Relaxed surfaces of Ni3Sb (Pmmn)

Miller indices refer to the conventional cell with roughly a = 4.3 Å, b = 5.3 Å, c = 4.5 Å. A slab's termination, or an adsorbate's site, needn't be the most stable one. Unless it was free, the lattice is the bulk crystal's, which may come from another functional.

A (001) slab (12 Ni and 4 Sb atoms), relaxed in RPBE:
16
Lattice="4.322 0 0 0 5.3764 0 0 0 21.8297" pbc="T T F"
Sb 1.081 1.344 7.059
Ni 1.081 4.032 7.327
Ni 3.242 2.699 7.859
Ni 3.242 5.365 7.859
Ni 1.081 0.029 9.401
Ni 1.081 2.659 9.401
Ni 3.242 1.344 10.1
Sb 3.242 4.032 10.102
Sb 1.081 1.344 11.728
Ni 1.081 4.032 11.729
Ni 3.242 2.717 12.429
Ni 3.242 5.348 12.429
Ni 1.081 0.011 13.971
Ni 1.081 2.677 13.971
Ni 3.242 1.344 14.503
Sb 3.242 4.032 14.771

A (001) slab with H added as an adsorbate (1 H, 24 Ni and 8 Sb atoms), relaxed in RPBE with the first 16 atoms held:
33
Lattice="4.322 5.3764 0 -4.322 5.3764 0 0 0 21.8297" pbc="T T F"
Sb 1.081 1.344 5.809
Sb 1.081 6.72 5.809
Ni -3.242 4.032 6.077
Ni 1.081 4.032 6.077
Ni -1.081 2.699 6.609
Ni -1.081 5.365 6.609
Ni 3.242 5.365 6.609
Ni -1.081 8.076 6.609
Ni 1.081 2.659 8.151
Ni -3.242 5.405 8.151
Ni 1.081 5.405 8.151
Ni 1.081 8.036 8.151
Ni -1.081 1.344 8.85
Sb -1.081 4.032 8.852
Sb 3.242 4.032 8.852
Ni -1.081 6.72 8.85
Sb 1.077 1.345 10.467
Ni -3.247 4.042 10.494
Ni 1.075 4.025 10.494
Sb 1.077 6.722 10.469
Ni -1.089 2.715 11.172
Ni -1.085 5.356 11.175
Ni 3.233 5.352 11.172
Ni -1.085 8.088 11.176
Ni 1.079 2.686 12.744
Ni -3.243 5.383 12.745
Ni 1.088 5.4 12.718
Ni 1.088 8.046 12.719
Ni -1.068 1.346 13.295
Ni -1.043 6.723 13.262
Sb -1.089 4.047 13.502
Sb 3.233 4.022 13.502
H 0.625 1.347 13.696

A (001) slab with H added as an adsorbate (1 H, 24 Ni and 8 Sb atoms), relaxed in RPBE with the first 16 atoms held:
33
Lattice="4.322 5.3764 0 -4.322 5.3764 0 0 0 21.8297" pbc="T T F"
Sb 1.081 1.344 5.809
Sb 1.081 6.72 5.809
Ni -3.242 4.032 6.077
Ni 1.081 4.032 6.077
Ni -1.081 2.699 6.609
Ni -1.081 5.365 6.609
Ni 3.242 5.365 6.609
Ni -1.081 8.076 6.609
Ni 1.081 2.659 8.151
Ni -3.242 5.405 8.151
Ni 1.081 5.405 8.151
Ni 1.081 8.036 8.151
Ni -1.081 1.344 8.85
Sb -1.081 4.032 8.852
Sb 3.242 4.032 8.852
Ni -1.081 6.72 8.85
Sb 1.081 1.344 10.47
Ni 1.081 4.038 10.494
Sb 1.081 6.72 10.465
Ni 1.081 9.403 10.494
Ni -1.076 2.711 11.175
Ni -1.085 5.354 11.175
Ni 3.246 5.354 11.175
Ni -1.085 8.087 11.175
Ni 1.081 2.656 12.728
Ni -3.242 5.409 12.728
Ni 1.081 5.366 12.734
Ni 1.081 8.075 12.734
Ni -1.059 6.72 13.288
Ni 3.22 6.72 13.288
Sb -1.081 4.032 13.502
Sb 3.242 4.032 13.502
H 1.081 6.72 13.705

A (001) slab with O2H added as an adsorbate (1 H, 24 Ni, 2 O and 8 Sb atoms), relaxed in RPBE with the first 16 atoms held:
35
Lattice="4.322 5.3764 0 -4.322 5.3764 0 0 0 21.8297" pbc="T T F"
Sb 1.081 1.344 5.809
Sb 1.081 6.72 5.809
Ni -3.242 4.032 6.077
Ni 1.081 4.032 6.077
Ni -1.081 2.699 6.609
Ni -1.081 5.365 6.609
Ni 3.242 5.365 6.609
Ni -1.081 8.076 6.609
Ni 1.081 2.659 8.151
Ni -3.242 5.405 8.151
Ni 1.081 5.405 8.151
Ni 1.081 8.036 8.151
Ni -1.081 1.344 8.85
Sb -1.081 4.032 8.852
Sb 3.242 4.032 8.852
Ni -1.081 6.72 8.85
Ni -3.239 4.034 10.473
Ni 1.08 4.032 10.472
Sb -3.234 6.718 10.473
Sb 1.073 6.718 10.475
Ni -1.081 2.708 11.152
Ni -1.079 5.376 11.237
Ni 3.242 5.351 11.152
Ni -1.08 8.067 11.227
Ni 1.093 2.672 12.715
Ni -3.225 5.389 12.723
Ni 1.066 5.384 12.722
Ni 1.067 8.05 12.716
Ni 3.242 6.713 13.227
Sb -1.08 3.958 13.483
Sb 3.243 4.095 13.486
Ni -1.101 6.767 13.503
O -1.159 6.435 15.303
O -1.125 7.605 16.189
H -2.012 7.536 16.598

A (001) slab with O2H added as an adsorbate (1 H, 24 Ni, 2 O and 8 Sb atoms), relaxed in RPBE with the first 16 atoms held:
35
Lattice="4.322 5.3764 0 -4.322 5.3764 0 0 0 21.8297" pbc="T T F"
Sb 1.081 1.344 5.809
Sb 1.081 6.72 5.809
Ni -3.242 4.032 6.077
Ni 1.081 4.032 6.077
Ni -1.081 2.699 6.609
Ni -1.081 5.365 6.609
Ni 3.242 5.365 6.609
Ni -1.081 8.076 6.609
Ni 1.081 2.659 8.151
Ni -3.242 5.405 8.151
Ni 1.081 5.405 8.151
Ni 1.081 8.036 8.151
Ni -1.081 1.344 8.85
Sb -1.081 4.032 8.852
Sb 3.242 4.032 8.852
Ni -1.081 6.72 8.85
Ni -3.256 4.067 10.523
Ni 1.077 4.059 10.455
Sb -3.256 6.699 10.473
Sb 1.082 6.713 10.479
Ni -1.079 8.07 11.12
Ni -1.11 2.717 11.176
Ni -1.106 5.352 11.18
Ni 3.247 5.371 11.239
Ni 1.066 2.733 12.611
Ni 1.111 5.414 12.748
Ni 1.107 8.047 12.717
Ni -3.242 5.438 12.89
Ni -1.023 6.721 13.226
Ni -1.03 1.466 13.407
Sb -1.135 9.299 13.449
Sb -1.058 4.079 13.503
O 0.225 0.65 14.598
O 1.041 1.575 15.565
H -3.411 6.421 16.376
